Relaxed structures: Fm-3m KF(100) on P-1 Nb2Se9(001)

5 cells of KF(100) on 1 of Nb2Se9(001), with [03-1] along [100]; the film is strained by +1.6% and −2.8% in the plane and +0.5% along its normal. The learned potential PET-MAD placed the film on the substrate, for up to three pairs of terminations. DFT then relaxed up to 6 Å on each side of the interface, with the rest of the substrate held and the rest of the film rigid, and the same atoms of each slab alone.

The interface (35 F, 35 K, 12 Nb and 54 Se atoms), relaxed in r2SCAN+rVV10:
136
Lattice="8.2038 0 0 -0.3284 8.3788 0 0 0 60.48" pbc="T T F"
Se 4.675 4.086 7.348
Se 6.632 2.851 7.393
Se 4.175 0.456 9.272
Se 1.272 1.839 9.428
Nb 5.068 2.656 9.392
Se 2.613 3.654 10.107
Se 7.257 2.112 10.669
Nb 2.874 1.456 11.586
Se 1.624 7.335 11.599
Se 5.158 2.912 11.941
Se 3.614 7.69 12.74
Se 0.768 2.373 12.871
Se 7.099 7.564 13.518
Nb 1.726 0.139 13.934
Se 2.809 2.484 14.059
Se 6.255 0.404 15.162
Se 5.1 5.219 15.384
Se 1.556 6.188 15.354
Se 7.135 4.107 15.473
Nb 7.185 6.673 16.116
Se 0.462 0.718 16.24
Se 2.603 8.114 16.26
Se 4.873 2.207 17.676
Se 2.404 3.19 17.656
Nb 6.026 4.631 17.8
Se 6.077 7.197 18.443
Se -0.092 6.084 18.532
Se 3.451 5.116 18.562
Se 7.284 2.521 18.754
Se 2.609 0.326 19.92
Nb 3.589 2.774 19.974
Se 6.09 3.762 20.393
Se 4.573 0.605 21.134
Se 1.398 3.684 21.117
Se 8.084 0.526 21.857
Nb 2.382 1.514 22.277
Se 3.361 3.963 22.331
Se 6.89 1.768 23.496
Se 5.734 6.583 23.718
Se 2.191 7.551 23.689
Se 7.77 5.47 23.808
Nb 7.82 8.036 24.451
Se 3.567 1.099 24.594
Se 1.097 2.082 24.575
Se 5.508 3.57 26.011
Se 3.039 4.553 25.991
Nb 6.661 5.995 26.135
Se 7.04 0.181 26.778
Se 4.086 6.48 26.896
Se 0.543 7.448 26.867
Se 7.919 3.884 27.089
Se 3.265 1.772 28.168
Nb 4.244 4.145 28.295
Se 6.739 5.126 28.729
Se 5.274 1.958 29.457
Se 2.026 4.933 29.558
Se 0.792 1.434 30.14
Nb 3.093 2.738 30.666
Se 4.033 5.211 30.703
Se 6.857 2.547 31.709
Se 3.404 0.488 31.997
Nb 0.867 1.318 32.634
Se 4.661 2.387 32.826
Se 1.874 3.457 33.124
Se 7.342 0.362 34.193
Se 0.895 7.744 34.181
K 4.064 4.211 37.143
K 2.562 0.869 37.167
F 4.996 1.697 37.162
K 7.421 2.542 37.169
F 1.642 3.371 37.199
F 6.489 5.05 37.2
K 0.719 5.868 37.198
F 3.141 6.724 37.185
K 5.567 7.553 37.206
F 0.129 0.015 37.257
K 0.136 0.029 39.845
F 2.569 0.864 39.807
K 4.992 1.708 39.812
F 7.418 2.545 39.808
K 1.645 3.373 39.825
F 4.07 4.217 39.793
K 6.496 5.054 39.826
F 0.723 5.886 39.819
K 3.148 6.729 39.821
F 5.576 7.571 39.819
F 0.134 0.03 42.468
K 2.562 0.868 42.468
F 4.99 1.706 42.468
K 7.419 2.543 42.468
F 1.643 3.381 42.468
K 4.072 4.219 42.468
F 6.5 5.057 42.468
K 0.724 5.895 42.468
F 3.153 6.733 42.468
K 5.581 7.571 42.468
K 0.134 0.03 45.12
F 2.562 0.868 45.12
K 4.99 1.706 45.12
F 7.419 2.543 45.12
K 1.643 3.381 45.12
F 4.072 4.219 45.12
K 6.5 5.057 45.12
F 0.724 5.895 45.12
K 3.153 6.733 45.12
F 5.581 7.571 45.12
F 0.134 0.03 47.771
K 2.562 0.868 47.771
F 4.99 1.706 47.771
K 7.419 2.543 47.771
F 1.643 3.381 47.771
K 4.072 4.219 47.771
F 6.5 5.057 47.771
K 0.724 5.895 47.771
F 3.153 6.733 47.771
K 5.581 7.571 47.771
K 0.142 0.037 50.424
F 2.568 0.873 50.433
K 4.999 1.713 50.424
F 7.424 2.549 50.433
K 1.652 3.389 50.424
F 4.077 4.225 50.433
K 6.508 5.065 50.424
F 0.73 5.901 50.433
K 3.161 6.74 50.424
F 5.587 7.576 50.433
F 0.133 0.028 53.054
K 2.562 0.867 53.078
F 4.99 1.704 53.054
K 7.418 2.543 53.078
F 1.643 3.379 53.054
K 4.071 4.219 53.078
F 6.499 5.055 53.054
K 0.724 5.894 53.078
F 3.152 6.731 53.054
K 5.58 7.57 53.078

The strained slab of Fm-3m KF(100) alone (35 F and 35 K atoms), relaxed in r2SCAN+rVV10:
70
Lattice="8.2038 0 0 -0.3284 8.3788 0 0 0 30.24" pbc="T T F"
F 0.139 0.051 7.18
K 2.568 0.889 7.162
F 4.996 1.727 7.18
K 7.424 2.565 7.162
F 1.648 3.403 7.18
K 4.077 4.241 7.162
F 6.505 5.078 7.18
K 0.73 5.917 7.162
F 3.158 6.754 7.18
K 5.586 7.592 7.162
K 0.14 0.051 9.818
F 2.567 0.89 9.812
K 4.996 1.727 9.818
F 7.424 2.566 9.812
K 1.649 3.403 9.818
F 4.077 4.241 9.812
K 6.505 5.079 9.818
F 0.729 5.917 9.812
K 3.158 6.755 9.818
F 5.586 7.593 9.812
F 0.14 0.051 12.469
K 2.568 0.889 12.469
F 4.996 1.727 12.469
K 7.425 2.565 12.469
F 1.649 3.403 12.469
K 4.077 4.241 12.469
F 6.506 5.079 12.469
K 0.73 5.916 12.469
F 3.159 6.754 12.469
K 5.587 7.592 12.469
K 0.14 0.051 15.12
F 2.568 0.889 15.12
K 4.996 1.727 15.12
F 7.425 2.565 15.12
K 1.649 3.403 15.12
F 4.077 4.241 15.12
K 6.506 5.079 15.12
F 0.73 5.916 15.12
K 3.159 6.754 15.12
F 5.587 7.592 15.12
F 0.14 0.051 17.771
K 2.568 0.889 17.771
F 4.996 1.727 17.771
K 7.425 2.565 17.771
F 1.649 3.403 17.771
K 4.077 4.241 17.771
F 6.506 5.079 17.771
K 0.73 5.916 17.771
F 3.159 6.754 17.771
K 5.587 7.592 17.771
K 0.148 0.059 20.424
F 2.574 0.895 20.434
K 5.005 1.734 20.424
F 7.43 2.57 20.434
K 1.658 3.41 20.424
F 4.083 4.246 20.434
K 6.514 5.086 20.424
F 0.736 5.922 20.434
K 3.167 6.762 20.424
F 5.592 7.598 20.434
F 0.139 0.049 23.055
K 2.567 0.889 23.078
F 4.996 1.725 23.055
K 7.424 2.564 23.078
F 1.648 3.401 23.055
K 4.077 4.24 23.078
F 6.505 5.077 23.055
K 0.73 5.916 23.078
F 3.158 6.752 23.055
K 5.586 7.592 23.078
